Relaxed structures from a DFT study of Zn on Al's site at the I1 stacking fault on (0001) in AlN (P63mc)

They can include metastable forms and reference structures, such as a clean host or a free molecule. Learned potentials proposed many of the starting structures, and made any amorphous part.

A guest at one site (Al131N132Zn, charge -1), relaxed in r2SCAN:
264
Lattice="9.3213 -5.3817 0 0 10.7633 0 -1.5536 0.8969 27.4203" pbc="T T T"
N 4.661 -2.691 1.876
N 7.768 -2.691 1.878
N 0.001 0 1.876
N 3.107 0 1.875
N 6.214 0 1.876
N 1.554 2.69 1.876
N 4.661 2.69 1.876
N 7.768 2.691 1.878
N 0 5.381 1.878
N 3.107 5.381 1.878
N 6.215 5.381 1.878
N 1.554 8.072 1.876
Al 7.768 -4.485 2.467
Al 3.107 -1.794 2.466
Al 6.214 -1.794 2.466
Al 1.554 0.896 2.466
Al 4.661 0.896 2.466
Al 7.768 0.897 2.467
Al 0.001 3.587 2.467
Al 3.107 3.587 2.466
Al 6.214 3.587 2.467
Al 1.554 6.279 2.467
Al 4.661 6.279 2.467
Al 0.001 8.969 2.466
N 7.768 -4.485 4.365
N 3.107 -1.794 4.364
N 6.214 -1.794 4.364
N 1.554 0.897 4.364
N 4.661 0.897 4.364
N 7.768 0.897 4.365
N 0.001 3.587 4.365
N 3.107 3.587 4.364
N 6.214 3.587 4.365
N 1.554 6.279 4.365
N 4.661 6.279 4.365
N 0 8.969 4.364
Al 4.661 -2.691 4.958
Al 7.768 -2.691 4.958
Al 0 0 4.958
Al 3.108 0 4.958
Al 6.214 0 4.958
Al 1.554 2.69 4.958
Al 4.661 2.69 4.958
Al 7.768 2.691 4.958
Al 0 5.381 4.958
Al 3.107 5.381 4.958
Al 6.215 5.381 4.958
Al 1.554 8.072 4.958
N 4.661 -2.691 6.854
N 7.768 -2.691 6.854
N 0 0 6.854
N 3.108 0 6.854
N 6.214 0 6.854
N 1.554 2.691 6.854
N 4.661 2.69 6.854
N 7.768 2.691 6.854
N 0 5.381 6.854
N 3.107 5.381 6.854
N 6.215 5.381 6.854
N 1.554 8.072 6.854
Al 7.768 -4.485 7.452
Al 3.108 -1.794 7.452
Al 6.215 -1.794 7.452
Al 1.554 0.897 7.451
Al 4.661 0.897 7.452
Al 7.768 0.897 7.452
Al 0 3.588 7.452
Al 3.107 3.588 7.452
Al 6.214 3.587 7.451
Al 1.554 6.278 7.451
Al 4.661 6.278 7.452
Al 0 8.969 7.452
N 7.768 -4.485 9.345
N 3.108 -1.794 9.345
N 6.215 -1.794 9.344
N 1.554 0.897 9.343
N 4.661 0.897 9.345
N 7.768 0.897 9.344
N 0 3.588 9.345
N 3.108 3.588 9.345
N 6.214 3.587 9.344
N 1.554 6.279 9.344
N 4.661 6.278 9.344
N 0 8.969 9.345
Al 4.662 -2.691 9.947
Al 7.768 -2.691 9.947
Al 0.001 0 9.947
Al 3.107 0 9.947
Al 6.215 -0.001 9.947
Al 1.554 2.69 9.947
Al 4.661 2.691 9.947
Al 7.767 2.69 9.947
Al 0.001 5.382 9.947
Al 3.107 5.382 9.947
Al 6.214 5.381 9.947
Al 1.554 8.072 9.947
N 4.664 -2.692 11.837
N 7.769 -2.691 11.838
N 0.001 0 11.836
N 3.107 0 11.836
N 6.216 -0.002 11.837
N 1.554 2.69 11.836
N 4.661 2.69 11.838
N 7.766 2.69 11.837
N 0.001 5.384 11.837
N 3.107 5.384 11.837
N 6.213 5.38 11.837
N 1.554 8.073 11.838
Al 3.109 -1.794 12.442
Al 6.216 -1.795 12.446
Al 1.554 0.897 12.449
Al 4.662 0.895 12.442
Al 7.768 0.897 12.444
Al 0.002 3.589 12.442
Al 3.106 3.589 12.442
Al 6.213 3.587 12.446
Al 1.554 6.28 12.446
Al 4.661 6.278 12.444
Al 7.768 6.277 12.442
Al -0.001 8.97 12.442
N 3.114 -1.797 14.336
N 6.217 -1.796 14.349
N 1.554 0.897 14.344
N 4.667 0.892 14.336
N 7.768 0.897 14.345
N 0.002 3.595 14.336
N 3.106 3.595 14.336
N 6.212 3.586 14.349
N 1.554 6.281 14.349
N 4.661 6.278 14.346
N 7.763 6.274 14.336
N -0.006 8.967 14.336
Al 4.66 -0.896 14.96
Al 7.772 -0.898 14.963
Al -0.003 1.796 14.969
Al 3.111 1.796 14.969
Al 6.213 1.791 14.963
Al 1.554 4.483 14.96
Al 4.658 4.484 14.963
Al 7.77 4.485 14.96
Al -0.001 7.178 14.963
Al 3.109 7.178 14.963
Al 6.217 7.173 14.963
Al 1.554 9.862 14.969
N -0.098 1.85 16.818
N 3.206 1.85 16.818
N 1.554 9.753 16.818
N 4.662 -0.898 16.855
N 7.76 -0.884 16.857
N 6.23 1.795 16.857
N 1.554 4.485 16.855
N 4.67 4.497 16.857
N 7.767 4.484 16.855
N -0.006 7.161 16.857
N 3.115 7.161 16.857
N 6.199 7.176 16.857
Al 7.77 -4.476 17.443
Al 6.214 -1.794 17.444
Al 4.659 0.906 17.443
Al 7.768 0.897 17.45
Al -0.006 3.582 17.443
Al 3.114 3.582 17.443
Al 6.216 3.588 17.444
Al 1.554 6.277 17.444
Al 4.661 6.278 17.45
Al 0.009 8.966 17.443
Al 3.099 8.966 17.443
Zn 1.554 0.897 17.467
N 6.214 -1.794 19.35
N 6.216 3.588 19.35
N 1.554 6.277 19.35
N 4.665 0.898 19.352
N 7.768 0.897 19.354
N -0.002 3.591 19.352
N 3.11 3.59 19.352
N 4.661 6.278 19.354
N 7.764 6.279 19.352
N -0.001 8.966 19.352
N 3.109 8.966 19.352
N 1.554 0.897 19.497
Al 6.216 -3.588 19.933
Al 1.554 -0.893 19.943
Al 4.657 -0.895 19.931
Al 7.769 -0.898 19.933
Al 0.004 1.792 19.943
Al 3.104 1.792 19.943
Al 6.214 1.794 19.933
Al 1.554 4.48 19.931
Al 4.661 4.484 19.933
Al 7.772 4.487 19.931
Al 0.001 7.176 19.933
Al 3.107 7.176 19.933
N 6.212 -3.587 21.84
N 4.661 -0.897 21.84
N 7.766 -0.895 21.84
N 6.218 1.795 21.84
N 1.554 4.484 21.84
N 4.664 4.487 21.84
N 7.769 4.485 21.84
N 0 7.172 21.84
N 3.108 7.172 21.84
N -0.015 1.803 21.858
N 3.123 1.803 21.858
N 1.554 9.848 21.858
Al 7.765 -4.484 22.424
Al 6.214 -1.794 22.42
Al 1.554 0.897 22.392
Al 4.664 0.898 22.424
Al 7.768 0.897 22.42
Al -0.002 3.59 22.424
Al 3.11 3.59 22.424
Al 6.216 3.588 22.42
Al 1.554 6.277 22.42
Al 4.661 6.278 22.42
Al 0 8.966 22.424
Al 3.108 8.966 22.424
N 3.111 -1.796 24.329
N 6.216 -1.795 24.326
N 1.554 0.897 24.315
N 4.665 0.895 24.329
N 7.768 0.897 24.326
N 0 3.592 24.329
N 3.108 3.592 24.329
N 6.214 3.587 24.326
N 1.554 6.279 24.326
N 4.661 6.278 24.326
N 7.765 6.276 24.329
N -0.003 8.967 24.329
Al 6.214 -3.588 24.909
Al 1.554 -0.895 24.9
Al 4.662 -0.898 24.91
Al 7.768 -0.897 24.91
Al 0.002 1.793 24.9
Al 3.106 1.793 24.9
Al 6.215 1.794 24.91
Al 1.554 4.486 24.91
Al 4.661 4.485 24.91
Al 7.767 4.484 24.91
Al 0 7.175 24.909
Al 3.108 7.175 24.909
N 6.214 -3.588 26.812
N 1.554 -0.897 26.807
N 4.662 -0.898 26.813
N 7.767 -0.897 26.812
N 0.001 1.794 26.807
N 3.107 1.794 26.807
N 6.215 1.794 26.812
N 1.554 4.485 26.813
N 4.662 4.485 26.812
N 7.768 4.484 26.813
N 0 7.174 26.812
N 3.107 7.174 26.812
Al 3.107 -1.794 27.395
Al 6.214 -1.794 27.398
Al -1.552 0.897 27.395
Al 1.554 0.897 27.393
Al 4.66 0.897 27.395
Al 0 3.587 27.395
Al 3.108 3.587 27.395
Al 6.215 3.588 27.398
Al -1.553 6.278 27.398
Al 1.554 6.278 27.398
Al 4.661 6.278 27.398
Al 0.001 8.97 27.395

A guest at one site (Al131N132Zn, charge -1), relaxed in r2SCAN:
264
Lattice="9.3213 -5.3817 0 0 10.7633 0 -1.5536 0.8969 27.4203" pbc="T T T"
N 4.663 -2.693 1.892
N 7.768 -2.691 1.892
N 3.123 -0.009 1.91
N 6.217 -0.001 1.892
N 1.554 2.709 1.91
N 4.66 2.691 1.892
N 7.765 2.689 1.892
N 0 5.385 1.892
N 3.108 5.385 1.892
N 6.211 5.381 1.892
N 1.554 8.073 1.892
N -0.016 10.755 1.91
Al 1.554 0.897 2.444
Al 3.11 -1.796 2.477
Al 6.215 -1.794 2.472
Al 4.664 0.896 2.477
Al 7.768 0.897 2.473
Al -0.001 3.592 2.477
Al 3.108 3.592 2.477
Al 6.213 3.587 2.472
Al 1.554 6.28 2.472
Al 4.661 6.279 2.473
Al 7.764 6.278 2.477
Al -0.003 8.967 2.477
N 7.764 -4.483 4.381
N 6.213 -1.793 4.378
N 1.554 0.897 4.367
N 4.664 0.899 4.382
N 7.768 0.897 4.378
N -0.003 3.59 4.381
N 3.111 3.59 4.381
N 6.215 3.589 4.378
N 1.554 6.278 4.378
N 4.661 6.279 4.378
N 0 8.966 4.381
N 3.107 8.966 4.381
Al 4.661 -2.691 4.962
Al 7.767 -2.69 4.962
Al 0.002 0.001 4.952
Al 3.105 0.001 4.952
Al 6.215 0 4.962
Al 1.554 2.689 4.952
Al 4.662 2.692 4.962
Al 7.768 2.691 4.962
Al 0 5.382 4.962
Al 3.107 5.382 4.962
Al 6.214 5.382 4.962
Al 1.554 8.071 4.962
N 4.662 -2.691 6.864
N 7.767 -2.69 6.864
N 0 0 6.859
N 3.107 0 6.859
N 6.215 0 6.864
N 1.554 2.691 6.859
N 4.661 2.691 6.864
N 7.767 2.691 6.864
N 0 5.383 6.864
N 3.107 5.383 6.864
N 6.214 5.381 6.864
N 1.554 8.072 6.864
Al 7.769 -4.485 7.447
Al 3.107 -1.793 7.447
Al 6.215 -1.794 7.45
Al 1.554 0.897 7.445
Al 4.66 0.897 7.447
Al 7.768 0.897 7.45
Al 0.001 3.588 7.447
Al 3.106 3.588 7.447
Al 6.214 3.588 7.45
Al 1.554 6.279 7.45
Al 4.661 6.279 7.45
Al 0 8.971 7.447
N 7.768 -4.485 9.348
N 3.107 -1.793 9.348
N 6.214 -1.794 9.35
N 1.554 0.897 9.347
N 4.66 0.897 9.348
N 7.768 0.897 9.35
N 0 3.588 9.348
N 3.107 3.588 9.348
N 6.214 3.588 9.35
N 1.554 6.279 9.35
N 4.661 6.279 9.35
N 0 8.97 9.348
Al 4.66 -2.69 9.938
Al 7.768 -2.691 9.938
Al 0 0 9.937
Al 3.107 0 9.937
Al 6.214 0 9.938
Al 1.554 2.691 9.937
Al 4.66 2.691 9.938
Al 7.768 2.691 9.938
Al 0 5.381 9.938
Al 3.107 5.381 9.938
Al 6.215 5.382 9.938
Al 1.554 8.073 9.938
N 4.661 -2.691 11.836
N 7.768 -2.691 11.836
N 0 0 11.836
N 3.107 0 11.836
N 6.214 0 11.836
N 1.554 2.691 11.836
N 4.661 2.691 11.836
N 7.768 2.691 11.836
N 0 5.382 11.836
N 3.107 5.382 11.836
N 6.214 5.382 11.836
N 1.554 8.073 11.836
Al 7.768 -4.485 12.43
Al 3.107 -1.794 12.43
Al 6.214 -1.794 12.43
Al 1.554 0.897 12.43
Al 4.661 0.897 12.43
Al 7.768 0.897 12.43
Al 0 3.588 12.43
Al 3.107 3.588 12.43
Al 6.214 3.588 12.43
Al 1.554 6.279 12.43
Al 4.661 6.279 12.43
Al 0 8.97 12.43
N 7.768 -4.485 14.338
N 3.107 -1.794 14.337
N 6.214 -1.794 14.338
N 1.554 0.897 14.338
N 4.661 0.897 14.337
N 7.768 0.897 14.338
N 0 3.588 14.338
N 3.107 3.588 14.338
N 6.214 3.588 14.337
N 1.554 6.279 14.337
N 4.661 6.279 14.338
N 0 8.97 14.338
Al 6.214 -3.588 14.948
Al 1.554 -0.897 14.948
Al 4.661 -0.897 14.947
Al 7.768 -0.897 14.948
Al 0 1.794 14.947
Al 3.107 1.794 14.948
Al 6.214 1.794 14.947
Al 1.554 4.485 14.948
Al 4.661 4.485 14.947
Al 7.768 4.485 14.947
Al 0 7.176 14.947
Al 3.107 7.176 14.947
N 6.214 -3.588 16.84
N 1.554 -0.897 16.84
N 4.66 -0.897 16.839
N 7.768 -0.896 16.84
N 0 1.794 16.839
N 3.107 1.794 16.84
N 6.214 1.794 16.84
N 1.554 4.485 16.84
N 4.661 4.485 16.839
N 7.768 4.485 16.84
N 0 7.175 16.839
N 3.107 7.176 16.84
Al 7.768 -4.484 17.442
Al 3.108 -1.794 17.441
Al 6.214 -1.793 17.44
Al 1.553 0.897 17.442
Al 4.661 0.897 17.441
Al 7.768 0.898 17.441
Al 0 3.588 17.442
Al 3.108 3.588 17.44
Al 6.214 3.588 17.441
Al 1.553 6.279 17.441
Al 4.66 6.278 17.441
Al 0 8.969 17.44
N 7.768 -4.485 19.331
N 3.108 -1.794 19.332
N 6.213 -1.793 19.329
N 1.554 0.897 19.331
N 4.662 0.896 19.332
N 7.768 0.899 19.332
N 0 3.588 19.331
N 3.109 3.589 19.329
N 6.213 3.588 19.332
N 1.553 6.28 19.332
N 4.66 6.278 19.332
N 0 8.968 19.329
Al 6.214 -3.587 19.935
Al 1.553 -0.898 19.935
Al 4.661 -0.897 19.939
Al 7.767 -0.897 19.936
Al 0 1.794 19.943
Al 3.108 1.795 19.935
Al 6.214 1.794 19.938
Al 1.555 4.485 19.935
Al 4.661 4.485 19.939
Al 7.768 4.484 19.935
Al 0 7.176 19.939
Al 3.107 7.176 19.938
N 6.209 -3.583 21.819
N 4.658 -0.895 21.831
N 7.761 -0.894 21.819
N 0 1.794 21.828
N 3.113 1.799 21.819
N 6.214 1.794 21.828
N 1.56 4.488 21.819
N 4.663 4.486 21.831
N 7.769 4.478 21.819
N 0 7.173 21.832
N 3.107 7.176 21.828
N 1.553 9.86 21.819
Al 3.104 -1.793 22.435
Al 6.216 -1.795 22.432
Al 1.557 0.895 22.442
Al 4.659 0.9 22.435
Al 7.767 0.894 22.435
Al 0 3.592 22.442
Al 3.105 3.587 22.432
Al 6.217 3.589 22.435
Al 1.555 6.276 22.435
Al 4.663 6.281 22.435
Al 7.764 6.277 22.442
Al 0 8.972 22.432
N 6.213 -1.793 24.328
N 1.652 0.84 24.291
N 4.676 0.896 24.329
N 7.761 0.911 24.329
N 3.108 3.588 24.328
N 6.205 3.575 24.329
N 0 3.701 24.291
N 7.669 6.222 24.291
N 1.56 6.293 24.329
N 4.645 6.278 24.329
N 0 8.969 24.328
N 3.116 8.957 24.329
Al 1.56 -0.891 24.916
Al 4.662 -0.897 24.916
Al 7.776 -0.894 24.916
Zn 0 1.794 24.941
Al 3.105 1.785 24.916
Al 6.214 1.794 24.922
Al 1.545 4.488 24.916
Al 4.66 4.485 24.916
Al 7.761 4.491 24.916
Al 0 7.177 24.916
Al 3.107 7.176 24.922
Al 6.216 7.167 24.916
N 4.662 -0.897 26.822
N 7.767 -0.893 26.825
N 3.111 1.793 26.825
N 6.214 1.794 26.826
N 1.555 4.489 26.825
N 4.66 4.484 26.822
N 7.765 4.482 26.825
N 0 7.177 26.822
N 3.107 7.176 26.826
N 6.21 7.175 26.825
N 1.556 9.864 26.825
N 0 1.794 26.971
Al 3.107 -1.793 27.406
Al 6.218 -1.796 27.404
Al -1.55 0.899 27.416
Al 1.55 0.899 27.416
Al 4.66 0.897 27.406
Al 0 3.584 27.416
Al 3.103 3.586 27.404
Al 6.215 3.589 27.406
Al -1.553 6.278 27.406
Al 1.553 6.278 27.406
Al 4.661 6.279 27.406
Al 0 8.975 27.404

A guest at one site (Al131N132Zn, charge -1), relaxed in r2SCAN:
264
Lattice="9.3213 -5.3817 0 0 10.7633 0 -1.5536 0.8969 27.4203" pbc="T T T"
Zn 0.001 0 0.012
N 4.66 -2.69 1.893
N 7.766 -2.688 1.896
N 3.112 0.001 1.896
N 6.215 0 1.897
N 1.557 2.694 1.896
N 4.662 2.692 1.893
N 7.767 2.687 1.896
N 0.001 5.381 1.893
N 3.108 5.382 1.897
N 6.211 5.383 1.896
N 1.555 8.069 1.896
N 0.001 0 2.041
Al 7.771 -4.486 2.487
Al 3.104 -1.791 2.474
Al 6.215 -1.795 2.476
Al 1.551 0.895 2.487
Al 4.66 0.897 2.476
Al 7.769 0.898 2.476
Al 0.001 3.583 2.474
Al 3.107 3.587 2.476
Al 6.219 3.59 2.474
Al 1.554 6.279 2.476
Al 4.662 6.279 2.476
Al 0.001 8.973 2.487
N 7.753 -4.476 4.401
N 3.107 -1.794 4.383
N 6.212 -1.792 4.383
N 1.57 0.906 4.401
N 4.664 0.898 4.383
N 7.768 0.894 4.383
N 0.001 3.587 4.383
N 3.11 3.59 4.383
N 6.215 3.588 4.383
N 1.555 6.275 4.383
N 4.658 6.28 4.383
N 0.001 8.951 4.401
Al 0.001 0 4.935
Al 4.66 -2.69 4.963
Al 7.766 -2.688 4.967
Al 3.111 0.001 4.967
Al 6.215 0 4.963
Al 1.557 2.693 4.967
Al 4.662 2.691 4.963
Al 7.767 2.687 4.967
Al 0.001 5.381 4.963
Al 3.108 5.382 4.963
Al 6.211 5.383 4.967
Al 1.555 8.069 4.967
N 4.662 -2.691 6.869
N 7.768 -2.687 6.872
N 0.001 0 6.857
N 3.111 -0.002 6.872
N 6.215 0 6.869
N 1.554 2.695 6.872
N 4.66 2.69 6.869
N 7.765 2.689 6.872
N 0.001 5.383 6.868
N 3.108 5.382 6.869
N 6.211 5.38 6.872
N 1.558 8.07 6.872
Al 7.77 -4.486 7.442
Al 1.552 0.896 7.442
Al 0.001 8.972 7.442
Al 3.109 -1.795 7.452
Al 6.214 -1.793 7.452
Al 4.662 0.897 7.452
Al 7.768 0.896 7.452
Al 0.001 3.589 7.452
Al 3.108 3.588 7.452
Al 6.213 3.587 7.452
Al 1.554 6.278 7.452
Al 4.661 6.279 7.452
N 7.769 -4.485 9.349
N 1.554 0.897 9.349
N 0.001 8.97 9.349
N 3.108 -1.794 9.355
N 6.214 -1.793 9.355
N 4.662 0.898 9.355
N 7.768 0.896 9.355
N 0.001 3.588 9.355
N 3.108 3.588 9.355
N 6.214 3.588 9.355
N 1.554 6.278 9.355
N 4.661 6.279 9.355
Al 4.661 -2.691 9.94
Al 7.768 -2.692 9.937
Al 0.001 0 9.935
Al 3.107 0.001 9.937
Al 6.215 0 9.94
Al 1.554 2.69 9.937
Al 4.661 2.691 9.94
Al 7.769 2.691 9.937
Al 0.001 5.382 9.94
Al 3.108 5.382 9.94
Al 6.216 5.382 9.937
Al 1.553 8.073 9.937
N 4.661 -2.691 11.84
N 7.768 -2.691 11.838
N 0.001 0 11.837
N 3.107 0 11.838
N 6.215 0 11.84
N 1.554 2.691 11.839
N 4.661 2.691 11.84
N 7.769 2.691 11.839
N 0.001 5.382 11.84
N 3.108 5.382 11.84
N 6.215 5.382 11.838
N 1.554 8.073 11.838
Al 7.769 -4.485 12.428
Al 3.107 -1.794 12.428
Al 6.215 -1.794 12.429
Al 1.554 0.897 12.428
Al 4.661 0.897 12.429
Al 7.768 0.897 12.429
Al 0.001 3.587 12.428
Al 3.107 3.588 12.429
Al 6.215 3.588 12.428
Al 1.554 6.279 12.429
Al 4.662 6.279 12.429
Al 0.001 8.97 12.428
N 7.768 -4.485 14.339
N 3.108 -1.794 14.339
N 6.215 -1.794 14.34
N 1.554 0.897 14.339
N 4.661 0.897 14.34
N 7.768 0.897 14.34
N 0 3.588 14.339
N 3.107 3.588 14.34
N 6.215 3.588 14.339
N 1.554 6.279 14.34
N 4.661 6.279 14.34
N 0.001 8.97 14.339
Al 6.215 -3.588 14.945
Al 1.554 -0.897 14.945
Al 4.661 -0.897 14.945
Al 7.768 -0.897 14.945
Al 0.001 1.794 14.945
Al 3.107 1.794 14.945
Al 6.215 1.794 14.945
Al 1.554 4.485 14.945
Al 4.661 4.485 14.945
Al 7.768 4.485 14.945
Al 0.001 7.176 14.945
Al 3.108 7.176 14.945
N 6.215 -3.588 16.84
N 1.554 -0.897 16.84
N 4.661 -0.897 16.84
N 7.768 -0.897 16.84
N 0.001 1.794 16.84
N 3.107 1.794 16.84
N 6.215 1.794 16.84
N 1.554 4.485 16.84
N 4.661 4.485 16.84
N 7.768 4.485 16.84
N 0.001 7.176 16.84
N 3.108 7.176 16.84
Al 7.768 -4.485 17.437
Al 3.108 -1.794 17.437
Al 6.215 -1.794 17.438
Al 1.554 0.897 17.438
Al 4.661 0.897 17.438
Al 7.768 0.897 17.437
Al 0.001 3.588 17.438
Al 3.107 3.588 17.437
Al 6.215 3.588 17.438
Al 1.554 6.279 17.438
Al 4.661 6.279 17.438
Al 0 8.97 17.438
N 7.768 -4.485 19.329
N 3.108 -1.794 19.329
N 6.215 -1.794 19.33
N 1.554 0.897 19.33
N 4.661 0.897 19.33
N 7.768 0.897 19.329
N 0.001 3.588 19.33
N 3.107 3.588 19.329
N 6.215 3.588 19.33
N 1.554 6.279 19.33
N 4.661 6.279 19.33
N 0.001 8.969 19.33
Al 6.215 -3.588 19.933
Al 1.555 -0.897 19.931
Al 4.661 -0.897 19.932
Al 7.768 -0.896 19.931
Al 0 1.794 19.933
Al 3.108 1.794 19.932
Al 6.215 1.794 19.932
Al 1.555 4.485 19.932
Al 4.661 4.484 19.931
Al 7.768 4.485 19.933
Al 0 7.175 19.932
Al 3.107 7.176 19.932
N 6.215 -3.588 21.822
N 1.556 -0.898 21.82
N 4.66 -0.896 21.823
N 7.768 -0.895 21.82
N 0.001 1.794 21.822
N 3.109 1.795 21.823
N 6.215 1.793 21.823
N 1.555 4.485 21.823
N 4.659 4.484 21.82
N 7.768 4.485 21.822
N 0 7.174 21.823
N 3.107 7.177 21.823
Al 7.768 -4.485 22.435
Al 3.108 -1.794 22.43
Al 6.215 -1.793 22.426
Al 1.555 0.896 22.426
Al 4.661 0.897 22.429
Al 7.768 0.897 22.43
Al 0 3.589 22.426
Al 3.107 3.588 22.43
Al 6.214 3.588 22.426
Al 1.554 6.279 22.429
Al 4.661 6.278 22.426
Al 0.002 8.97 22.426
N 7.768 -4.485 24.319
N 3.11 -1.795 24.322
N 6.216 -1.787 24.31
N 1.56 0.893 24.31
N 4.661 0.897 24.319
N 7.768 0.9 24.322
N 0 3.595 24.31
N 3.105 3.587 24.322
N 6.208 3.585 24.31
N 1.554 6.279 24.319
N 4.656 6.274 24.31
N 0.007 8.967 24.31
Al 6.211 -3.586 24.933
Al 1.552 -0.896 24.923
Al 4.664 -0.897 24.926
Al 7.768 -0.899 24.923
Al 0.004 1.796 24.933
Al 3.106 1.792 24.926
Al 6.214 1.797 24.926
Al 1.551 4.484 24.926
Al 4.663 4.486 24.923
Al 7.768 4.481 24.933
Al 0.002 7.179 24.926
Al 3.11 7.173 24.926
N 6.117 -3.531 26.782
N 1.555 -0.897 26.819
N 4.652 -0.884 26.82
N 7.768 -0.896 26.819
N 3.123 1.795 26.82
N 6.208 1.78 26.82
N 0.099 1.851 26.782
N 7.768 4.371 26.782
N 1.563 4.498 26.82
N 4.66 4.484 26.819
N 0.007 7.162 26.82
N 3.092 7.177 26.82
Al 3.107 -1.793 27.407
Al 6.208 -1.8 27.407
Al 1.552 0.906 27.407
Al 4.661 0.897 27.413
Al 0.007 3.582 27.407
Al 3.108 3.588 27.407
Al 6.223 3.585 27.407
Al -1.553 6.278 27.407
Al 1.554 6.279 27.413
Al 4.663 6.288 27.407
Al -0.008 8.967 27.407
